Relaxed structures from a DFT study of the aqueous cleavage of the Hf-O bond of Hf(OH)3-OHf(OH)3 (a cluster model of HfO2) by HF2⁻; no further explicit waters

They can include metastable forms and fragments. Learned potentials proposed many of the starting structures.

The reactants' complex (2 F, 7 H, 2 Hf and 7 O atoms, charge -1, singlet), relaxed in B3LYP-D4 in a continuum of water:
18
pbc="F F F"
O 1.406 -3.018 2.048
Hf 0.927 -1.565 0.758
O 0.241 -2.362 -0.935
O 2.443 -0.369 0.274
O -0.508 -0.383 1.439
Hf -1.481 1.152 0.672
O -2.275 0.542 -1.054
O -2.897 1.949 1.84
O -0.108 2.523 0.203
F 1.468 1.27 -1.737
F -0.085 -0.157 -2.631
H 1.99 -2.944 2.816
H 0.065 -1.714 -1.648
H 2.252 0.283 -0.434
H -1.621 0.245 -1.722
H -3.053 1.757 2.776
H 0.543 2.232 -0.469
H 0.692 0.556 -2.195

The products' complex (2 F, 7 H, 2 Hf and 7 O atoms, charge -1, singlet), relaxed in B3LYP-D4 in a continuum of water:
18
pbc="F F F"
O -2.544 2.502 -2.667
Hf -1.425 1.454 -1.376
O 0.309 0.98 -2.222
O -0.98 2.558 0.228
O -2.253 -0.219 -0.718
Hf 1.192 -1.049 1.199
O -0.757 -1.649 1.087
O 2.061 -0.236 -0.459
O 2.195 -1.149 2.949
F 1.828 -2.889 0.683
F 0.545 0.808 1.726
H -3.459 2.301 -2.908
H 0.984 0.536 -1.651
H -0.428 2.08 0.882
H -0.97 -2.593 1.051
H 2.748 -0.728 -0.93
H 2.718 -1.925 3.193
H -1.764 -0.782 -0.066

An intermediate (2 F, 7 H, 2 Hf and 7 O atoms, charge -1, singlet), relaxed in B3LYP-D4 in a continuum of water:
18
pbc="F F F"
O -2.575 -0.29 -0.401
Hf -1.245 -1.472 0.588
O -0.112 -2.417 -0.757
O -2.013 -2.758 1.93
O -0.053 -0.117 1.274
Hf 1.158 1.215 0.275
O 1.621 -0.283 -1.098
O -0.813 1.684 -0.919
O 2.856 1.034 1.38
F 0.566 2.771 1.454
F 1.837 2.581 -1.084
H -1.552 1.019 -0.839
H 0.608 -1.797 -1.038
H -1.968 -2.687 2.893
H 2.093 -0.093 -1.92
H -3.197 -0.614 -1.068
H 3.505 0.344 1.191
H -0.716 1.881 -1.863

An intermediate (2 F, 7 H, 2 Hf and 7 O atoms, charge -1, singlet), relaxed in B3LYP-D4 in a continuum of water:
18
pbc="F F F"
O 0.508 0.465 1.943
Hf -0.66 -0.887 0.942
O -0.133 -2.849 0.911
O -2 -0.157 -0.422
O 0.788 -0.596 -0.682
Hf 1.286 1.235 -1.722
O -0.641 1.445 -2.203
O 1.712 2.072 0.043
O -1.965 -1.145 2.403
F 2.564 0.063 -2.744
F 1.909 2.819 -2.788
H 0.207 0.812 2.794
H 0.496 -3.197 0.264
H -2.899 0.062 -0.137
H -1.255 0.918 -1.635
H 1.339 1.593 0.823
H 1.341 -1.36 -0.901
H -2.597 -1.295 3.11

An intermediate (2 F, 7 H, 2 Hf and 7 O atoms, charge -1, singlet), relaxed in B3LYP-D4 in a continuum of water:
18
pbc="F F F"
O 1.462 1.737 -3.118
Hf 0.474 1.318 -1.425
O 1.59 1.926 0.092
O -1.271 2.303 -1.296
O 0.104 -0.611 -1.259
Hf -0.166 -1.892 0.239
O 1.253 -1.823 1.664
O -2.033 -2.632 0.447
O -0.941 -0.126 1.477
F 0.559 -3.532 -0.639
F 1.12 0.831 2.443
H 1.236 1.399 -3.996
H 1.47 1.548 1.005
H -2.037 2.093 -1.849
H 1.421 -0.953 2.088
H -2.619 -2.487 1.202
H -1.475 0.536 1.012
H -0.146 0.364 1.914
